Relaxed surfaces of Hg2InBi5 (Cm)

Miller indices refer to the conventional cell with roughly a = 9.8 Å, b = 9.0 Å, c = 7.2 Å, beta = 128.1°. A slab's termination, or an adsorbate's site, needn't be the most stable one. Unless it was free, the lattice is the bulk crystal's, which may come from another functional.

A (31-1) slab (20 Bi, 8 Hg and 4 In atoms), relaxed in r2SCAN+rVV10 with the first 12 atoms held:
32
Lattice="7.2233 0 0 -1.1146 11.2728 0 0 0 26.8826" pbc="T T F"
Hg 4.21 5.027 11.22
Bi -0.369 10.808 11.485
In 6.255 6.991 11.724
Bi 2.86 1.943 11.875
Bi 2.623 7.269 13.14
Bi 6.809 2.161 13.453
Bi 5.12 9.225 13.742
Hg 1.713 4.297 14.173
Hg 1.213 9.983 14.175
Bi 4.972 4.491 14.44
In 4.372 0.675 14.679
Bi -0.137 6.9 14.83
Bi 5.648 8.102 7.434
Bi 4.285 2.692 7.496
Hg 6.002 5.138 7.612
Bi 2.02 4.782 7.846
Hg 5.18 11.106 8.157
In 1.656 1.399 8.886
Bi 3.403 7.176 9.25
Bi 0.533 8.578 9.573
Bi 5.526 2.428 10.234
Bi 1.078 4.303 10.708
Hg 3.461 10.256 10.739
Bi 0.761 0.812 15.958
Bi 3.751 7.064 16.076
Bi 3.267 2.852 16.595
Hg -0.367 3.961 17.308
Bi 2.77 9.76 17.348
In 1.161 6.307 17.531
Bi 5.623 1.287 17.918
Hg 5.503 9.149 18.26
Bi 0.836 8.553 19.39

A (111) slab (20 Bi, 8 Hg and 4 In atoms), relaxed in r2SCAN+rVV10 with the first 13 atoms held:
32
Lattice="6.5021 0 0 2.7606 10.9863 0 0 0 26.9395" pbc="T T F"
Bi 5.654 2.749 11.085
Bi 2.223 3.335 11.13
Bi 4.047 10.296 12.154
Hg 5.789 5.643 12.511
Hg 4.422 0.101 12.569
Bi 2.476 5.849 12.972
In 1.676 2.194 13.967
Bi 5.036 2.805 14.283
Bi 5.086 8.282 14.454
Bi 8.157 8.867 14.499
Bi 7.22 4.842 15.523
Hg 2.46 0.189 15.879
Hg 3.853 5.634 15.937
Bi 3.333 2.393 7.197
In 6.439 2.342 7.518
Bi 5.594 8.617 7.806
Bi 2.01 7.629 7.988
Hg 7.275 5.02 8.49
Bi 4.246 4.692 8.99
Hg 2.768 10.959 9.198
Bi 3.279 0.214 9.376
In 5.151 7.786 10.665
Bi 8.382 8.191 10.968
Bi 5.724 0.392 16.249
In 7.608 7.823 17.464
Bi 4.36 8.547 17.582
Bi 1.857 2.923 17.752
Bi 5.358 3.647 17.963
Bi 6.641 10.521 18.602
Hg 2.538 5.645 18.935
Bi 5.535 6.316 19.396
Hg 0.521 0.315 19.547

A (100) slab (15 Bi, 6 Hg and 3 In atoms), relaxed in r2SCAN+rVV10 with the first 11 atoms held:
24
Lattice="7.1526 0 0 0 8.7841 0 0 0 26.7194" pbc="T T F"
Bi 0.586 4.392 11.06
Bi 4.603 1.617 11.83
Bi 4.603 7.167 11.83
Bi 1.523 1.932 12.747
Bi 1.523 6.853 12.747
In 5.776 4.392 13.467
Hg 2.999 4.392 14.228
Hg 6.505 0 14.259
Bi 3.471 0 14.89
Bi 0.335 2.775 15.66
Bi 0.335 6.009 15.66
Bi 3.771 0 7.627
Bi 5.282 2.339 8.92
Bi 5.282 6.445 8.92
Hg 6.942 0 9.741
Hg 3.222 4.392 9.837
In 2.478 0 10.237
Bi 4.45 2.55 16.378
Bi 4.45 6.234 16.378
In 1.745 0 17.5
Hg 6.229 0 18.264
Hg 1.971 4.392 18.345
Bi 3.713 1.621 19.16
Bi 3.713 7.163 19.16

A (22-1) slab (40 Bi, 16 Hg and 8 In atoms), relaxed in r2SCAN+rVV10 with the first 22 atoms held:
64
Lattice="11.4692 0 0 -0.8219 12.9782 0 0 0 27.4335" pbc="T T F"
Bi 10.929 0.815 12.145
Hg 5.303 3.66 12.136
Bi 10.518 7.304 12.145
Hg 4.892 10.149 12.136
Bi 5.194 0.457 12.535
Bi 4.783 6.946 12.535
Bi 10.947 4.254 12.683
Bi 10.536 10.743 12.683
Bi 2.364 2.04 12.844
Bi 1.953 8.529 12.844
In 7.878 4.608 13.008
In 7.467 11.097 13.008
Bi 8.099 1.256 13.696
Hg 2.157 5.401 13.737
Bi 7.688 7.745 13.696
Hg 1.746 11.89 13.737
Hg 11.038 0.687 15.37
Bi 4.783 4.332 15.378
Hg 10.627 7.176 15.37
Bi 4.372 10.821 15.378
Bi 10.518 3.974 15.768
Bi 10.107 10.463 15.768
Hg 1.625 11.765 7.221
Bi 8.296 0.261 8.161
Bi 4.535 10.001 8.741
Hg 10.359 12.821 8.872
Bi 5.177 3.587 8.981
Hg -0.327 6.239 8.99
Bi 5.211 0.495 9.411
Bi 5.216 7.046 9.489
Bi 10.948 3.208 9.59
Bi 10.517 9.816 9.665
In 2.176 1.003 9.872
In 2.147 7.484 9.882
Hg 8.204 7.633 9.946
Bi 7.35 10.774 9.868
Bi 8.01 4.55 9.954
Bi 2.445 4.156 10.479
Bi 2.098 10.66 10.551
Hg 8.091 1.564 10.723
Bi 5.404 1.323 16.048
Bi 7.67 5.422 15.973
In 2.24 1.627 16.13
Bi 7.288 11.916 16.072
Bi 4.719 7.786 16.206
In 1.669 7.904 16.572
Hg 7.621 8.662 16.641
Bi 1.975 4.695 16.916
Bi 2.006 11.567 17.369
Hg 7.911 2.111 17.69
Bi 10.808 1.304 18.319
Bi 9.851 7.676 18.648
Hg 4.728 4.342 18.755
Hg 4.655 10.67 18.818
Bi 10.317 11.202 18.757
Bi 4.519 0.743 18.932
Bi 10.563 4.668 18.856
In 7.508 4.872 19.098
In 7.434 10.205 19.108
Bi 2.118 2.652 19.343
Bi 4.503 7.564 19.254
Bi 1.417 9.149 19.317
Hg 1.782 5.936 20.285
Bi 7.348 7.54 20.586
